Relaxed structures: W(110) on MgWO4(010) (wolframite structure)

The metal film is strained to fit the substrate, and the learned potential PET-MAD placed it. DFT then relaxed the substrate's upper half and the film's two nearest planes, with the rest of the film rigid.

The substrate's slab alone (12 Mg, 48 O and 12 W atoms), relaxed in r2SCAN+rVV10:
72
Lattice="-4.9488 4.6683 0 -4.8342 -9.3366 0 0 0 29.9276" pbc="T T F"
O -5.2 -5.864 5.5
O -6.975 -3.45 5.506
O -2.065 -3.45 5.506
O -5.238 -1.196 5.5
O -2.103 1.219 5.506
O -5.277 3.473 5.5
Mg -8.542 -4.656 6.029
Mg -3.631 -4.656 6.029
Mg -3.67 0.012 6.029
W -6.07 -6.986 6.571
W -6.108 -2.318 6.571
W -6.146 2.351 6.571
O -4.56 -8.025 7.076
O -7.585 -5.964 7.076
O -4.599 -3.357 7.076
O -7.623 -1.295 7.076
O -2.712 -1.295 7.076
O -4.637 1.311 7.076
O -5.154 -5.981 8.261
O -7.042 -3.351 8.265
O -2.131 -3.351 8.265
O -5.192 -1.312 8.261
O -2.169 1.317 8.265
O -5.231 3.356 8.261
W -8.571 -2.337 8.715
W -3.661 -2.337 8.715
W -3.699 2.331 8.715
Mg -6.1 -4.668 9.537
Mg -6.138 0 9.537
Mg -1.228 0 9.537
O -4.358 -8.203 9.819
O -7.804 -5.802 9.819
O -4.396 -3.535 9.819
O -7.842 -1.134 9.819
O -2.931 -1.134 9.819
O -4.434 1.133 9.819
O -5.348 -5.802 11.195
O -6.852 -3.535 11.195
O -1.941 -3.535 11.195
O -5.387 -1.133 11.195
O -1.979 1.134 11.195
O -5.425 3.535 11.195
Mg -8.555 -4.668 11.476
Mg -3.645 -4.668 11.476
Mg -3.683 0 11.476
W -6.082 -7.001 12.298
W -6.12 -2.333 12.298
W -1.209 -2.333 12.298
O -4.55 -8.023 12.75
O -7.612 -5.984 12.748
O -4.589 -3.355 12.75
O -7.65 -1.316 12.748
O -2.739 -1.316 12.748
O -4.627 1.313 12.75
O -5.14 -5.976 13.936
O -7.066 -3.369 13.937
O -2.156 -3.369 13.937
O -5.178 -1.308 13.936
O -2.194 1.3 13.937
O -5.216 3.36 13.936
W -3.63 -7.011 14.442
W -3.668 -2.343 14.442
W -3.707 2.326 14.442
Mg -6.106 -4.675 14.98
Mg -6.144 -0.006 14.98
Mg -1.233 -0.006 14.98
O -4.499 -8.135 15.508
O -7.672 -5.882 15.505
O -4.538 -3.467 15.508
O -7.71 -1.213 15.505
O -2.8 -1.214 15.505
O -4.576 1.201 15.508

The strained film alone (40 W atoms), relaxed in r2SCAN+rVV10:
40
Lattice="-4.9488 4.6683 0 -4.8342 -9.3366 0 0 0 29.9276" pbc="T T F"
W -4.718 -6.282 17.829
W -7.181 -5.349 17.829
W -9.644 -4.415 17.829
W -4.741 -3.481 17.829
W -7.204 -2.548 17.829
W -2.301 -1.614 17.829
W -4.764 -0.68 17.829
W -7.227 0.253 17.829
W -2.324 1.187 17.829
W -4.787 2.121 17.829
W -5.938 -7.215 20.013
W -3.498 -5.348 20.013
W -5.961 -4.414 20.013
W -8.424 -3.481 20.013
W -3.521 -2.547 20.013
W -5.984 -1.613 20.013
W -1.081 -0.68 20.013
W -3.544 0.254 20.013
W -6.007 1.188 20.013
W -3.567 3.055 20.013
W -4.724 -6.282 22.269
W -7.187 -5.348 22.269
W -9.649 -4.415 22.269
W -4.747 -3.481 22.269
W -7.21 -2.547 22.269
W -2.307 -1.614 22.269
W -4.77 -0.68 22.269
W -7.232 0.254 22.269
W -2.33 1.187 22.269
W -4.792 2.121 22.269
W -5.944 -7.216 24.505
W -3.504 -5.348 24.505
W -5.967 -4.415 24.505
W -8.43 -3.481 24.505
W -3.527 -2.547 24.505
W -5.989 -1.614 24.505
W -1.087 -0.68 24.505
W -3.55 0.254 24.505
W -6.012 1.187 24.505
W -3.572 3.055 24.505
